Relaxed structures from a DFT study of the aqueous cleavage of the Ge-O bond of GeH3-OH by HF2⁻; 3 further explicit waters

They can include metastable forms and fragments. Learned potentials proposed many of the starting structures.

The reactants' complex (2 F, 1 Ge, 11 H and 4 O atoms, charge -1, singlet), relaxed in B3LYP-D4 in a continuum of water:
18
pbc="F F F"
Ge -2.361 -0.007 -1.625
O -0.808 0.037 -0.672
F 2.769 0.608 0.797
F 1.863 -0.823 2.336
O 0.602 2.244 0.284
O -0.663 -1.403 1.634
O 1.783 -0.539 -1.518
H -3.477 0.587 -0.748
H -2.056 0.861 -2.852
H -2.653 -1.471 -1.998
H -0.839 -0.502 0.161
H 2.314 -0.13 1.601
H 0.021 1.542 -0.088
H 1.425 1.757 0.497
H -1.244 -1.048 2.323
H 0.253 -1.195 1.939
H 0.834 -0.373 -1.324
H 2.238 -0.145 -0.745

The products' complex (2 F, 1 Ge, 11 H and 4 O atoms, charge -1, singlet), relaxed in B3LYP-D4 in a continuum of water:
18
pbc="F F F"
Ge -1.747 -0.656 0.423
O 2.25 -0.233 -0.607
F -0.757 -1.544 1.925
F -2.73 0.217 -1.06
O 1.843 -1.33 1.854
O 0.894 2.147 -0.443
O -1.105 1.88 -2.421
H -1.429 0.711 1.04
H -3.018 -1.404 0.839
H -0.775 -1.288 -0.577
H 2.12 -0.678 0.27
H -1.731 1.273 -1.964
H 2.215 -2.219 1.953
H 0.857 -1.45 1.91
H 0.344 2.064 0.352
H 1.386 1.289 -0.491
H 1.767 -0.788 -1.239
H -0.384 2.008 -1.765

An intermediate (2 F, 1 Ge, 11 H and 4 O atoms, charge -1, singlet), relaxed in B3LYP-D4 in a continuum of water:
18
pbc="F F F"
Ge -1.731 -0.933 -1.198
O 0.061 0.481 -1.406
F -3.214 -2.098 -1.075
F 2.005 -0.453 -0.016
O 1.042 -2.677 0.942
O -0.348 2.625 0.295
O 1.547 1.336 1.792
H -0.849 -1.884 -2.007
H -1.503 -0.82 0.311
H -2.476 0.192 -1.919
H -0.137 1.313 -0.913
H 0.845 0.092 -0.911
H 1.405 -1.826 0.571
H 0.081 -2.558 0.921
H 0.02 3.476 0.012
H 0.332 2.24 0.907
H 1.168 0.885 2.561
H 1.752 0.61 1.133

An intermediate (2 F, 1 Ge, 11 H and 4 O atoms, charge -1, singlet), relaxed in B3LYP-D4 in a continuum of water:
18
pbc="F F F"
Ge -1.351 -0.422 -0.078
O -0.937 0.851 -1.663
F -1.627 -1.605 1.511
F -1.962 2.978 -1.557
O 1.754 1.063 -1.275
O 2.587 -0.938 0.539
O 0.794 -1.774 2.556
H -0.464 -1.496 -0.711
H -0.761 0.651 0.839
H -2.854 -0.425 -0.373
H -1.145 0.445 -2.519
H 1.9 1.942 -0.896
H -1.501 1.999 -1.616
H 0.781 1.028 -1.464
H 2.203 -0.241 -0.037
H 1.901 -1.157 1.207
H 0.821 -1.171 3.313
H -0.14 -1.727 2.226
